Relaxed crystal structures

La4FeSi5O18 (Pm), relaxed in r2SCAN:
{"group": "Pm", "cell": {"a": 6.73, "b": 10.11, "c": 6.777, "beta": 118.34}, "sites": [["La", "2c", 0, 0.2166, 0], ["La", "2c", 0.3426, 0.2857, 0.6562], ["Fe", "1a", 0.4554, 0, 0.0394], ["Si", "1a", 0.6313, 0, 0.5633], ["Si", "1a", 0.9695, 0, 0.3832], ["Si", "1b", 0.3924, 0.5, 0.2839], ["Si", "1b", 0.7164, 0.5, 0.0994], ["Si", "1b", 0.8972, 0.5, 0.6044], ["O", "1a", 0.4374, 0, 0.3027], ["O", "1a", 0.7578, 0, 0.1243], ["O", "1a", 0.8789, 0, 0.5677], ["O", "1b", 0.4658, 0.5, 0.087], ["O", "1b", 0.6248, 0.5, 0.532], ["O", "1b", 0.9061, 0.5, 0.3641], ["O", "2c", 0.0262, 0.367, 0.7334], ["O", "2c", 0.0995, 0.1353, 0.3902], ["O", "2c", 0.2607, 0.3666, 0.2811], ["O", "2c", 0.2924, 0.1345, 0.9015], ["O", "2c", 0.629, 0.1335, 0.695], ["O", "2c", 0.7199, 0.3666, 0.9707]]}

La4ReSi5O18 (P1), relaxed in r2SCAN:
{"group": "P1", "cell": {"a": 7.077, "b": 6.851, "c": 10.212, "alpha": 91.38, "beta": 92.14, "gamma": 122.25}, "sites": [["La", "1a", 0.3333, 0.6667, 0.0272], ["La", "1a", 0.6634, 0.357, 0.9649], ["La", "1a", 0.6274, 0.3201, 0.5069], ["La", "1a", 0.2819, 0.6248, 0.4943], ["Re", "1a", 0.2582, 0.0425, 0.2462], ["Si", "1a", 0.718, 0.9608, 0.7571], ["Si", "1a", 0.2219, 0.2581, 0.7511], ["Si", "1a", 0.7182, 0.7347, 0.2637], ["Si", "1a", 0.9176, 0.2363, 0.2361], ["Si", "1a", 0.0069, 0.7513, 0.7555], ["O", "1a", -0.0256, 0.8299, 0.3166], ["O", "1a", 0.9667, 0.1989, 0.7489], ["O", "1a", 0.2191, 0.0181, 0.7605], ["O", "1a", 0.7106, 0.964, 0.2216], ["O", "1a", 0.1542, 0.2457, 0.2276], ["O", "1a", 0.7752, 0.7549, 0.7605], ["O", "1a", -0.0149, 0.6074, 0.6223], ["O", "1a", 0.9147, 0.3476, 0.3768], ["O", "1a", 0.4013, 0.055, 0.1045], ["O", "1a", 0.6057, 0.969, 0.891], ["O", "1a", 0.3439, 0.3699, 0.6181], ["O", "1a", 0.5721, 0.6047, 0.3869], ["O", "1a", 0.9361, 0.3915, 0.1154], ["O", "1a", 0.0266, 0.6316, 0.8852], ["O", "1a", 0.5715, 0.9521, 0.6293], ["O", "1a", 0.3832, -0.0398, 0.3785], ["O", "1a", 0.6188, 0.5808, 0.1267], ["O", "1a", 0.3599, 0.4147, 0.8818]]}

La4OsSi5O18 (P1), no spin, relaxed in r2SCAN:
{"group": "P1", "cell": {"a": 7.016, "b": 6.799, "c": 10.202, "alpha": 91.14, "beta": 92.37, "gamma": 121.77}, "sites": [["La", "1a", 0.3333, 0.6667, 0.0272], ["La", "1a", 0.6657, 0.3588, 0.9563], ["La", "1a", 0.6267, 0.329, 0.5143], ["La", "1a", 0.2777, 0.632, 0.4775], ["Os", "1a", 0.2695, 0.0668, 0.2393], ["Si", "1a", 0.7092, 0.9534, 0.7529], ["Si", "1a", 0.2144, 0.2652, 0.7472], ["Si", "1a", 0.73, 0.7363, 0.2601], ["Si", "1a", 0.9095, 0.2375, 0.236], ["Si", "1a", 0.0147, 0.7575, 0.7514], ["O", "1a", -0.0117, 0.8327, 0.3112], ["O", "1a", 0.9554, 0.1975, 0.7508], ["O", "1a", 0.2204, 0.0271, 0.7538], ["O", "1a", 0.7115, 0.9624, 0.2169], ["O", "1a", 0.1609, 0.2707, 0.2454], ["O", "1a", 0.7743, 0.7504, 0.754], ["O", "1a", -0.0034, 0.6122, 0.62], ["O", "1a", 0.8949, 0.3506, 0.3725], ["O", "1a", 0.3889, 0.0558, 0.093], ["O", "1a", 0.5971, 0.9607, 0.8875], ["O", "1a", 0.3304, 0.3804, 0.6138], ["O", "1a", 0.5859, 0.6113, 0.3851], ["O", "1a", 0.9332, 0.3864, 0.11], ["O", "1a", 0.033, 0.6398, 0.8833], ["O", "1a", 0.5647, 0.9475, 0.6244], ["O", "1a", 0.3871, -0.0117, 0.3816], ["O", "1a", 0.6231, 0.5773, 0.1244], ["O", "1a", 0.3568, 0.4179, 0.8785]]}

La3VSi6O18 (P1), relaxed in r2SCAN:
{"group": "P1", "cell": {"a": 6.628, "b": 6.669, "c": 10.087, "alpha": 89.94, "beta": 89.99, "gamma": 120.5}, "sites": [["V", "1a", 0.341, 0.6697, -0.0044], ["La", "1a", 0.67, 0.3405, 0.9795], ["La", "1a", 0.6594, 0.3319, 0.5088], ["La", "1a", 0.3318, 0.6663, 0.4728], ["Si", "1a", 0.2565, 0.0065, 0.2308], ["Si", "1a", 0.7185, 0.9514, 0.7557], ["Si", "1a", 0.2358, 0.2809, 0.7559], ["Si", "1a", 0.7356, 0.7478, 0.2308], ["Si", "1a", 0.9986, 0.2659, 0.2325], ["Si", "1a", 0.0482, 0.766, 0.7551], ["O", "1a", -0.0059, 0.7792, 0.2164], ["O", "1a", 0.9601, 0.2056, 0.7647], ["O", "1a", 0.2501, 0.0414, 0.755], ["O", "1a", 0.7684, 1.0061, 0.2349], ["O", "1a", 0.2249, 0.2329, 0.2421], ["O", "1a", 0.7938, 0.7535, 0.7614], ["O", "1a", 0.0309, 0.6277, 0.6203], ["O", "1a", 0.9756, 0.3904, 0.3652], ["O", "1a", 0.3968, 0.0048, 0.1007], ["O", "1a", 0.5692, 0.9303, 0.8876], ["O", "1a", 0.3651, 0.4047, 0.6187], ["O", "1a", 0.6263, 0.6093, 0.3683], ["O", "1a", 1.0255, 0.4083, 0.0978], ["O", "1a", 0.0693, 0.644, 0.8879], ["O", "1a", 0.5988, 0.9651, 0.6195], ["O", "1a", 0.3839, 0.0111, 0.3693], ["O", "1a", 0.5764, 0.6197, 0.1012], ["O", "1a", 0.3678, 0.4238, 0.8869]]}

La4NiSi5O18 (Pm), relaxed in r2SCAN:
{"group": "Pm", "cell": {"a": 6.702, "b": 10.178, "c": 6.768, "beta": 118.79}, "sites": [["La", "2c", 0, 0.2167, 0], ["La", "2c", 0.3398, 0.2876, 0.6568], ["Ni", "1a", 0.4469, 0, 0.0405], ["Si", "1a", 0.6273, 0, 0.5628], ["Si", "1a", 0.9641, 0, 0.3822], ["Si", "1b", 0.3882, 0.5, 0.2808], ["Si", "1b", 0.7164, 0.5, 0.0993], ["Si", "1b", 0.8952, 0.5, 0.6053], ["O", "1a", 0.4254, 0, 0.3006], ["O", "1a", 0.7507, 0, 0.1221], ["O", "1a", 0.8777, 0, 0.5706], ["O", "1b", 0.4637, 0.5, 0.0852], ["O", "1b", 0.6215, 0.5, 0.5313], ["O", "1b", 0.9071, 0.5, 0.3662], ["O", "2c", 0.0237, 0.3674, 0.734], ["O", "2c", 0.0956, 0.1347, 0.3917], ["O", "2c", 0.2561, 0.3675, 0.2786], ["O", "2c", 0.3075, 0.1462, 0.9181], ["O", "2c", 0.6249, 0.1333, 0.6925], ["O", "2c", 0.72, 0.3676, 0.9703]]}

La4NiSi5O18 (P1), relaxed in r2SCAN0:
{"group": "P1", "cell": {"a": 6.813, "b": 6.671, "c": 10.154, "alpha": 89.97, "beta": 91.14, "gamma": 120.16}, "sites": [["La", "1a", 0.3333, 0.6667, 0.0272], ["La", "1a", 0.6648, 0.3395, 0.9571], ["La", "1a", 0.6802, 0.3577, 0.5402], ["La", "1a", 0.3182, 0.6453, 0.4557], ["Ni", "1a", 0.2767, 0.0791, 0.2277], ["Si", "1a", 0.7197, 0.9489, 0.7397], ["Si", "1a", 0.2265, 0.2783, 0.7416], ["Si", "1a", 0.7692, 0.7257, 0.2513], ["Si", "1a", 0.9414, 0.2457, 0.2443], ["Si", "1a", 0.0496, 0.7702, 0.7445], ["O", "1a", 0.0339, 0.7964, 0.2649], ["O", "1a", 0.9591, 0.2008, 0.736], ["O", "1a", 0.2426, 0.0415, 0.7515], ["O", "1a", 0.7591, 0.9683, 0.238], ["O", "1a", 0.2048, 0.3038, 0.2587], ["O", "1a", 0.7975, 0.7515, 0.7339], ["O", "1a", 0.0592, 0.6467, 0.6113], ["O", "1a", 0.9124, 0.3559, 0.3782], ["O", "1a", 0.3906, 0.0437, 0.0839], ["O", "1a", 0.6033, 0.9505, 0.8747], ["O", "1a", 0.3499, 0.3961, 0.6068], ["O", "1a", 0.6387, 0.6045, 0.3849], ["O", "1a", 0.9384, 0.3692, 0.1097], ["O", "1a", 0.044, 0.6342, 0.8747], ["O", "1a", 0.582, 0.9484, 0.6098], ["O", "1a", 0.4369, 0.0585, 0.3728], ["O", "1a", 0.6353, 0.5835, 0.1196], ["O", "1a", 0.361, 0.4223, 0.8708]]}

La3NbSi6O18 (P1), relaxed in r2SCAN:
{"group": "P1", "cell": {"a": 6.69, "b": 6.735, "c": 9.999, "alpha": 90.07, "beta": 89.71, "gamma": 120.32}, "sites": [["Nb", "1a", 0.3419, 0.6681, 0.0053], ["La", "1a", 0.6717, 0.337, 0.9718], ["La", "1a", 0.6594, 0.3317, 0.5154], ["La", "1a", 0.3308, 0.6669, 0.4638], ["Si", "1a", 0.2639, 0.0187, 0.2346], ["Si", "1a", 0.7198, 0.9514, 0.7504], ["Si", "1a", 0.2316, 0.2792, 0.7518], ["Si", "1a", 0.7482, 0.7388, 0.2349], ["Si", "1a", 0.9833, 0.2513, 0.2357], ["Si", "1a", 0.0484, 0.7697, 0.7509], ["O", "1a", 0.0105, 0.784, 0.2286], ["O", "1a", 0.958, 0.2046, 0.7594], ["O", "1a", 0.2471, 0.0424, 0.7456], ["O", "1a", 0.7648, 0.9887, 0.2387], ["O", "1a", 0.2178, 0.2344, 0.2423], ["O", "1a", 0.7948, 0.7556, 0.7558], ["O", "1a", 0.0363, 0.6298, 0.6176], ["O", "1a", 0.965, 0.3774, 0.369], ["O", "1a", 0.4006, 0.0184, 0.1015], ["O", "1a", 0.5763, 0.9369, 0.8848], ["O", "1a", 0.363, 0.4122, 0.6168], ["O", "1a", 0.6278, 0.5993, 0.3707], ["O", "1a", 1.0016, 0.3876, 0.0988], ["O", "1a", 0.0661, 0.6539, 0.8879], ["O", "1a", 0.5969, 0.9597, 0.6146], ["O", "1a", 0.3942, 0.0263, 0.3722], ["O", "1a", 0.6034, 0.6107, 0.1009], ["O", "1a", 0.3599, 0.4091, 0.8873]]}

SrLa3ReSi5O18 (P1), relaxed in r2SCAN:
{"group": "P1", "cell": {"a": 7.068, "b": 6.821, "c": 10.347, "alpha": 91.53, "beta": 90.61, "gamma": 121.37}, "sites": [["La", "1a", 0.3333, 0.6667, 0.0272], ["La", "1a", 0.6729, 0.3571, 0.972], ["Sr", "1a", 0.6616, 0.3285, 0.5215], ["La", "1a", 0.305, 0.626, 0.5139], ["Re", "1a", 0.2436, 0.0084, 0.2536], ["Si", "1a", 0.7316, 0.962, 0.7662], ["Si", "1a", 0.2333, 0.2574, 0.7632], ["Si", "1a", 0.7054, 0.7247, 0.2638], ["Si", "1a", 0.937, 0.2375, 0.2418], ["Si", "1a", 0.0209, 0.7532, 0.7657], ["O", "1a", -0.0374, 0.8042, 0.3092], ["O", "1a", 0.9781, 0.1991, 0.7627], ["O", "1a", 0.23, 0.017, 0.7755], ["O", "1a", 0.7223, 0.9722, 0.2416], ["O", "1a", 0.1431, 0.1961, 0.1995], ["O", "1a", 0.7889, 0.7556, 0.7761], ["O", "1a", 0.0121, 0.621, 0.6335], ["O", "1a", 0.9743, 0.3587, 0.3818], ["O", "1a", 0.4199, 0.0622, 0.1215], ["O", "1a", 0.6091, 0.9717, 0.8966], ["O", "1a", 0.3581, 0.3721, 0.6327], ["O", "1a", 0.5581, 0.5822, 0.3812], ["O", "1a", 0.9407, 0.3878, 0.1234], ["O", "1a", 0.0339, 0.6272, 0.8935], ["O", "1a", 0.5952, 0.9484, 0.6374], ["O", "1a", 0.3838, -0.0319, 0.3813], ["O", "1a", 0.6205, 0.5932, 0.1243], ["O", "1a", 0.3662, 0.4104, 0.8919]]}

La3MoSi6O18 (P3), relaxed in r2SCAN:
{"group": "P3", "cell": {"a": 6.684, "c": 10.044}, "sites": [["La", "1a", 0, 0, 0], ["La", "1a", 0, 0, 0.4627], ["La", "1b", "1/3", "2/3", 0.5079], ["Mo", "1b", "1/3", "2/3", 0.9742], ["Si", "3d", 0.4047, 0.0805, 0.7414], ["Si", "3d", 0.4345, 0.3805, 0.2237], ["O", "3d", 0.0421, 0.3081, 0.606], ["O", "3d", 0.0607, 0.3388, 0.8754], ["O", "3d", 0.0733, 0.7005, 0.3581], ["O", "3d", 0.082, 0.6895, 0.0886], ["O", "3d", 0.4202, 0.1273, 0.2214], ["O", "3d", 0.444, 0.3412, 0.74]]}

La3CrSi6O18 (P312), relaxed in r2SCAN:
{"group": "P312", "cell": {"a": 6.615, "c": 10.132}, "sites": [["La", "1a", 0, 0, 0], ["La", "1b", 0, 0, 0.5], ["La", "1c", "1/3", "2/3", 0], ["Cr", "1d", "1/3", "2/3", 0.5], ["Si", "6l", 0.422, 0.0593, 0.2648], ["O", "6l", 0.059, 0.3439, 0.1285], ["O", "6l", 0.0889, 0.3836, 0.3955], ["O", "6l", 0.4261, 0.118, 0.7319]]}

La4CoSi5O18 (Pm), relaxed in r2SCAN:
{"group": "Pm", "cell": {"a": 6.721, "b": 10.218, "c": 6.773, "beta": 118.43}, "sites": [["La", "2c", 0, 0.2215, 0], ["La", "2c", 0.34, 0.2836, 0.6597], ["Co", "1a", 0.4499, 0, 0.0519], ["Si", "1a", 0.6362, 0, 0.5718], ["Si", "1a", 0.9657, 0, 0.38], ["Si", "1b", 0.3895, 0.5, 0.2863], ["Si", "1b", 0.7101, 0.5, 0.0967], ["Si", "1b", 0.8948, 0.5, 0.6017], ["O", "1a", 0.4371, 0, 0.3098], ["O", "1a", 0.7463, 0, 0.1242], ["O", "1a", 0.8805, 0, 0.5694], ["O", "1b", 0.4605, 0.5, 0.0872], ["O", "1b", 0.6235, 0.5, 0.5326], ["O", "1b", 0.9017, 0.5, 0.3609], ["O", "2c", 0.024, 0.3684, 0.7308], ["O", "2c", 0.0966, 0.1336, 0.3871], ["O", "2c", 0.2577, 0.368, 0.2842], ["O", "2c", 0.2994, 0.1423, 0.9158], ["O", "2c", 0.6316, 0.1329, 0.6989], ["O", "2c", 0.7143, 0.3681, 0.9679]]}

La4WSi5O18 (P1), relaxed in r2SCAN:
{"group": "P1", "cell": {"a": 7.096, "b": 6.851, "c": 10.26, "alpha": 91.51, "beta": 91.02, "gamma": 121.76}, "sites": [["La", "1a", 0.3333, 0.6667, 0.0272], ["La", "1a", 0.6685, 0.3531, 0.9861], ["La", "1a", 0.6465, 0.3163, 0.5079], ["La", "1a", 0.2999, 0.6233, 0.5202], ["W", "1a", 0.2495, 0.005, 0.2604], ["Si", "1a", 0.7391, 0.9778, 0.7635], ["Si", "1a", 0.2405, 0.2493, 0.7608], ["Si", "1a", 0.7108, 0.7318, 0.2729], ["Si", "1a", 0.9469, 0.2393, 0.2461], ["Si", "1a", 0.0025, 0.7426, 0.7636], ["O", "1a", -0.0388, 0.801, 0.3199], ["O", "1a", 0.9912, 0.2059, 0.7532], ["O", "1a", 0.2215, 0.0019, 0.768], ["O", "1a", 0.7293, 0.9768, 0.2457], ["O", "1a", 0.1571, 0.2094, 0.2151], ["O", "1a", 0.7822, 0.7631, 0.7691], ["O", "1a", -0.0183, 0.6002, 0.6303], ["O", "1a", 0.9639, 0.3574, 0.3885], ["O", "1a", 0.42, 0.0493, 0.1213], ["O", "1a", 0.6193, 0.9834, 0.8953], ["O", "1a", 0.3728, 0.3635, 0.63], ["O", "1a", 0.5633, 0.5927, 0.394], ["O", "1a", 0.9527, 0.3929, 0.1281], ["O", "1a", 0.0202, 0.6198, 0.8916], ["O", "1a", 0.5993, 0.9715, 0.6352], ["O", "1a", 0.3864, -0.0568, 0.3897], ["O", "1a", 0.6138, 0.5926, 0.134], ["O", "1a", 0.3699, 0.4029, 0.891]]}

La4WSi5O18 (P1), relaxed in r2SCAN:
{"group": "P1", "cell": {"a": 7.014, "b": 6.679, "c": 10.272, "alpha": 89.87, "beta": 91.67, "gamma": 123.31}, "sites": [["La", "1a", 0.3333, 0.6667, 0.0272], ["La", "1a", 0.6707, 0.3448, 0.9422], ["La", "1a", 0.6645, 0.354, 0.5301], ["La", "1a", 0.3196, 0.6635, 0.4563], ["W", "1a", 0.3348, 0.1534, 0.2264], ["Si", "1a", 0.7339, 0.9549, 0.7422], ["Si", "1a", 0.2471, 0.2974, 0.7417], ["Si", "1a", 0.7668, 0.7298, 0.2528], ["Si", "1a", 0.9228, 0.2517, 0.2344], ["Si", "1a", 0.0584, 0.7781, 0.7415], ["O", "1a", 0.0324, 0.8299, 0.2453], ["O", "1a", 0.9826, 0.2125, 0.7434], ["O", "1a", 0.2668, 0.0609, 0.7473], ["O", "1a", 0.7399, 0.9585, 0.2147], ["O", "1a", 0.1946, 0.3351, 0.2472], ["O", "1a", 0.8082, 0.7558, 0.7392], ["O", "1a", 0.0547, 0.6484, 0.609], ["O", "1a", 0.9043, 0.3613, 0.3689], ["O", "1a", 0.3951, 0.0449, 0.0741], ["O", "1a", 0.6163, 0.9563, 0.8752], ["O", "1a", 0.3629, 0.4214, 0.6074], ["O", "1a", 0.6518, 0.637, 0.3929], ["O", "1a", 0.9308, 0.3799, 0.0999], ["O", "1a", 0.0576, 0.6445, 0.8718], ["O", "1a", 0.5974, 0.9586, 0.6141], ["O", "1a", 0.4116, 0.0523, 0.3783], ["O", "1a", 0.5972, 0.5141, 0.1455], ["O", "1a", 0.3822, 0.4396, 0.8743]]}

La4WSi5O18 (Pm), relaxed in r2SCAN:
{"group": "Pm", "cell": {"a": 6.7, "b": 10.276, "c": 6.547, "beta": 116.26}, "sites": [["La", "2c", 0, 0.215, 0], ["La", "2c", 0.3432, 0.2951, 0.66], ["W", "1a", 0.4816, 0, -0.0024], ["Si", "1a", 0.6243, 0, 0.5584], ["Si", "1a", 0.9934, 0, 0.4012], ["Si", "1b", 0.3818, 0.5, 0.2692], ["Si", "1b", 0.7134, 0.5, 0.0837], ["Si", "1b", 0.883, 0.5, 0.5954], ["O", "1a", 0.4543, 0, 0.2911], ["O", "1a", 0.8047, 0, 0.1287], ["O", "1a", 0.8824, 0, 0.5806], ["O", "1b", 0.4573, 0.5, 0.0634], ["O", "1b", 0.6099, 0.5, 0.5199], ["O", "1b", 0.8938, 0.5, 0.3489], ["O", "2c", 0.0112, 0.369, 0.7222], ["O", "2c", 0.1166, 0.1353, 0.4084], ["O", "2c", 0.2527, 0.3686, 0.2711], ["O", "2c", 0.3075, 0.1521, 0.923], ["O", "2c", 0.612, 0.1263, 0.7036], ["O", "2c", 0.7209, 0.3671, 0.9581]]}

La4WSi5O18 (P1), no spin, relaxed in r2SCAN:
{"group": "P1", "cell": {"a": 6.813, "b": 6.652, "c": 10.242, "alpha": 89.62, "beta": 91.09, "gamma": 122.03}, "sites": [["La", "1a", 0.3333, 0.6667, 0.0272], ["La", "1a", 0.6769, 0.345, 0.9347], ["La", "1a", 0.6747, 0.356, 0.5341], ["La", "1a", 0.329, 0.6726, 0.444], ["W", "1a", 0.3425, 0.1548, 0.2207], ["Si", "1a", 0.7284, 0.9529, 0.7361], ["Si", "1a", 0.2444, 0.3041, 0.7361], ["Si", "1a", 0.7923, 0.7208, 0.2435], ["Si", "1a", 0.9388, 0.2502, 0.2318], ["Si", "1a", 0.0702, 0.7874, 0.7356], ["O", "1a", 0.0622, 0.8005, 0.2334], ["O", "1a", 0.972, 0.2159, 0.7374], ["O", "1a", 0.2714, 0.0696, 0.7395], ["O", "1a", 0.7714, 0.958, 0.2158], ["O", "1a", 0.2261, 0.3721, 0.2429], ["O", "1a", 0.8115, 0.7596, 0.7338], ["O", "1a", 0.0693, 0.6591, 0.6032], ["O", "1a", 0.9052, 0.346, 0.3686], ["O", "1a", 0.3707, 0.0502, 0.062], ["O", "1a", 0.6066, 0.9517, 0.8699], ["O", "1a", 0.3643, 0.4314, 0.6019], ["O", "1a", 0.6666, 0.6209, 0.3825], ["O", "1a", 0.9307, 0.3594, 0.0916], ["O", "1a", 0.0667, 0.6519, 0.8667], ["O", "1a", 0.5951, 0.9551, 0.6054], ["O", "1a", 0.3974, 0.0769, 0.3831], ["O", "1a", 0.6143, 0.5202, 0.1339], ["O", "1a", 0.3775, 0.44, 0.8691]]}
